Relaxed structures: Fm-3m VN(100) on P6/mmm YSi2(11-20)

10 cells of VN(100) on 3 of YSi2(11-20), with [001] along [1-101]; the film is strained by +1.7% and −1.7% in the plane and +0.2% along its normal. The learned potential PET-MAD placed the film on the substrate, for up to three pairs of terminations. DFT then relaxed up to 6 Å on each side of the interface, with the rest of the substrate held and the rest of the film rigid, and the same atoms of each slab alone.

The interface (60 N, 36 Si, 60 V and 18 Y atoms), relaxed in r2SCAN+rVV10:
174
Lattice="3.9753 7.0437 0 -7.9507 7.0437 0 0 0 36" pbc="T T F"
Si -5.966 5.827 6.538
Si -1.99 5.827 6.538
Si 1.985 5.827 6.538
Si -5.964 8.275 6.534
Si -1.988 8.275 6.534
Si 1.987 8.275 6.534
Y -3.98 3.533 6.803
Y -0.005 3.533 6.803
Y -3.98 10.577 6.803
Y -0.003 0.005 8.593
Si -1.99 2.324 8.618
Si -1.992 4.73 8.621
Si 1.983 4.73 8.621
Y -3.978 7.049 8.593
Y -0.003 7.049 8.593
Si -5.965 9.368 8.618
Si -1.99 9.368 8.618
Si -1.992 11.773 8.621
Y -3.977 3.525 10.649
Y -0.002 3.525 10.649
Si -5.96 5.884 10.639
Si -1.984 5.884 10.639
Si 1.991 5.884 10.639
Si -5.964 8.21 10.637
Si -1.989 8.21 10.637
Si 1.986 8.21 10.637
Y -3.977 10.569 10.649
Y -0.021 0.026 12.601
Si 1.939 4.696 12.627
Y -3.944 7.048 12.611
Y -0.012 7.061 12.598
Si -5.975 9.418 12.609
Si -1.96 9.429 12.62
Si -1.953 11.753 12.637
Si -2.007 2.336 12.668
Si -1.995 4.698 12.67
Y -3.986 10.599 14.507
Y -0.018 3.494 14.635
Si -5.959 5.904 14.631
Si 1.95 5.943 14.595
Si -5.991 8.229 14.595
Si -1.941 8.229 14.616
Y -3.96 3.589 14.702
Si -1.937 5.806 14.745
Si 1.929 8.348 14.815
Si 1.905 4.642 16.521
Y -3.88 7.275 16.539
Si -2.027 9.563 16.53
Y -0.074 7.048 16.645
Si -5.929 9.358 16.592
Y -4.061 13.922 16.588
Si -1.882 11.928 16.718
Si -1.838 2.215 17.278
Si -2.298 4.802 17.306
N 3.163 6.377 18.928
N -3.513 7.655 18.899
N -0.555 8.279 18.93
N 0.261 5.708 18.984
N -6.231 7.077 18.969
N -1.759 2.175 19.118
N 1.048 2.895 19.111
N -2.578 4.837 19.105
V -2.374 9.312 19.147
N -4.123 10.521 19.138
N -1.357 11.128 19.117
V -0.526 3.932 19.249
V 2.104 4.691 19.173
V -1.74 6.771 19.232
V -5.328 8.842 19.176
V 0.189 10.039 19.245
V -2.977 12.268 19.193
V 0.058 1.145 19.331
V -4.582 5.949 19.25
V 1.406 7.251 19.251
V 0.411 5.587 21.05
V 2.888 6.298 21.004
V -6.063 6.915 21.01
V -3.271 7.685 20.974
V -0.676 8.437 20.996
V -4.157 10.545 21.116
N 0.084 0.913 21.205
V -1.617 2.075 21.178
V 0.938 2.74 21.175
N -0.762 3.899 21.198
N 2.053 4.476 21.2
V -2.566 4.908 21.177
N -4.307 5.95 21.19
N -1.504 6.622 21.18
N 1.185 7.442 21.174
N -5.14 8.735 21.158
N -2.39 9.486 21.179
N 0.433 10.149 21.164
V -1.389 11.246 21.151
N -3.191 12.301 21.187
N -0.598 8.343 23.149
V 0.143 1.031 23.228
N -1.719 2.125 23.205
N 1.023 2.837 23.222
N -2.694 4.888 23.2
N 0.337 5.603 23.169
N 2.948 6.405 23.154
N -6.19 6.964 23.16
N -3.313 7.698 23.16
N -4.083 10.42 23.215
N -1.4 11.272 23.211
V -0.852 4.042 23.269
V 2.228 4.572 23.282
V -4.467 6.111 23.286
V -1.485 6.446 23.255
V 1.137 7.493 23.268
V -5.143 8.707 23.271
V -2.207 9.423 23.264
V 0.332 10.14 23.267
V -3.386 12.26 23.279
N 0.036 1.024 25.234
V -1.753 2.08 25.234
V 1.03 2.785 25.234
N -0.759 3.841 25.234
N 2.024 4.545 25.234
V -2.548 4.898 25.234
V 0.235 5.602 25.234
N -4.337 5.954 25.234
V 3.018 6.306 25.234
N -1.554 6.659 25.234
V -6.126 7.011 25.234
N 1.229 7.363 25.234
V -3.343 7.715 25.234
V -0.56 8.419 25.234
N -5.132 8.772 25.234
N -2.349 9.476 25.234
N 0.434 10.18 25.234
V -4.138 10.533 25.234
V -1.355 11.237 25.234
N -3.144 12.294 25.234
N -1.749 2.074 27.267
N 1.034 2.779 27.267
N -2.544 4.892 27.267
N 0.239 5.596 27.267
N 3.021 6.301 27.267
N -6.122 7.005 27.267
N -3.339 7.709 27.267
N -0.556 8.414 27.267
N -4.134 10.527 27.267
N -1.352 11.231 27.267
V 0.04 1.016 27.38
V -0.756 3.833 27.38
V 2.027 4.538 27.38
V -4.333 5.947 27.38
V -1.551 6.651 27.38
V 1.232 7.355 27.38
V -5.128 8.764 27.38
V -2.346 9.468 27.38
V 0.437 10.173 27.38
V -3.141 12.286 27.38
V -1.754 2.082 29.181
V 1.029 2.786 29.181
V -2.549 4.899 29.181
V 0.234 5.604 29.181
V 3.016 6.308 29.181
V -6.127 7.012 29.181
V -3.344 7.717 29.181
V -0.561 8.421 29.181
V -4.139 10.534 29.181
V -1.356 11.239 29.181
N 0.038 1.024 29.429
N -3.54 3.138 29.429
N -0.757 3.842 29.429
N 2.026 4.546 29.429
N -4.335 5.955 29.429
N -1.552 6.659 29.429
N 1.23 7.364 29.429
N -5.13 8.773 29.429
N -2.347 9.477 29.429
N -3.142 12.294 29.429

The strained slab of Fm-3m VN(100) alone (60 N and 60 V atoms), relaxed in r2SCAN+rVV10:
120
Lattice="3.9753 7.0437 0 -7.9507 7.0437 0 0 0 24" pbc="T T F"
N -6.021 6.971 6.683
N -0.367 8.364 6.728
N -1.219 11.211 6.748
N 1.258 2.71 6.753
N 0.34 5.568 6.785
N 3.17 6.225 6.848
N -3.208 7.674 6.772
N -1.564 2.033 6.91
N -3.963 10.467 6.936
N -2.41 4.852 6.962
V -4.972 8.631 7.045
V 0.234 1.019 7.059
V -0.472 3.757 7.078
V 2.088 4.504 7.081
V -4.3 5.973 7.075
V -1.46 6.729 7.057
V 1.417 7.219 7.066
V -2.122 9.411 7.077
V 0.434 10.14 7.061
V -2.917 12.259 7.051
V -5.872 6.882 8.811
V -0.472 8.388 8.841
N 0.251 0.838 8.943
V 1.032 2.686 8.865
V 0.593 5.557 8.864
V 2.995 6.215 8.937
V -3.143 7.598 8.897
N -4.988 8.7 8.948
V -3.862 10.411 8.947
V -1.186 11.15 8.881
V -1.404 2.031 8.966
N -3.348 3.055 8.957
N -0.614 3.879 8.995
N 2.242 4.356 8.967
V -2.431 4.869 8.964
N -4.171 5.866 9.01
N -1.332 6.574 8.96
N 1.353 7.408 8.993
N -2.179 9.386 9.009
N -3.006 12.235 8.957
N -6 6.974 10.938
V 0.218 0.958 11.022
N -1.578 2.019 11.006
N 1.143 2.751 10.966
V 2.159 4.524 11.04
N -2.459 4.891 11.021
N 0.413 5.554 10.97
N 3.128 6.284 10.986
N -3.184 7.656 10.989
N -0.47 8.409 10.964
N -4.015 10.496 11.005
N -1.196 11.198 10.985
V -3.381 3.098 11.055
V -0.722 3.861 11.084
V -4.321 6.012 11.137
V -1.357 6.581 11.065
V 1.23 7.414 11.123
V -5.069 8.774 11.101
V -2.283 9.498 11.106
V -3.079 12.287 11.095
N 0.303 0.892 13.037
V -1.486 1.948 13.037
V 1.297 2.653 13.037
N -3.275 3.005 13.037
N -0.492 3.709 13.037
N 2.29 4.414 13.037
V -2.281 4.766 13.037
V 0.501 5.47 13.037
N -4.07 5.822 13.037
V 3.284 6.175 13.037
N -1.287 6.527 13.037
V -5.859 6.879 13.037
N 1.495 7.231 13.037
V -3.076 7.583 13.037
V -0.294 8.288 13.037
N -4.865 8.64 13.037
N -2.082 9.344 13.037
V -3.871 10.401 13.037
V -1.089 11.105 13.037
N -2.878 12.162 13.037
N -1.482 1.942 15.071
N 1.3 2.647 15.071
N -2.277 4.76 15.071
N 0.505 5.464 15.071
N 3.288 6.169 15.071
N -5.855 6.873 15.071
N -3.072 7.577 15.071
N -0.29 8.282 15.071
N -3.868 10.395 15.071
N -1.085 11.099 15.071
V 0.306 0.884 15.183
V -3.272 2.997 15.183
V -0.489 3.701 15.183
V 2.294 4.406 15.183
V -4.067 5.815 15.183
V -1.284 6.519 15.183
V 1.499 7.223 15.183
V -4.862 8.632 15.183
V -2.079 9.336 15.183
V -2.874 12.154 15.183
V -1.487 1.95 16.984
V 1.295 2.654 16.984
V -2.282 4.767 16.984
V 0.5 5.472 16.984
V 3.283 6.176 16.984
V -5.86 6.88 16.984
V -3.077 7.585 16.984
V -0.295 8.289 16.984
V -3.872 10.402 16.984
V -1.09 11.107 16.984
N 0.305 0.893 17.232
N -3.273 3.006 17.232
N -0.491 3.71 17.232
N 2.292 4.414 17.232
N -4.068 5.823 17.232
N -1.286 6.527 17.232
N 1.497 7.232 17.232
N -4.863 8.641 17.232
N -2.081 9.345 17.232
N -2.876 12.162 17.232
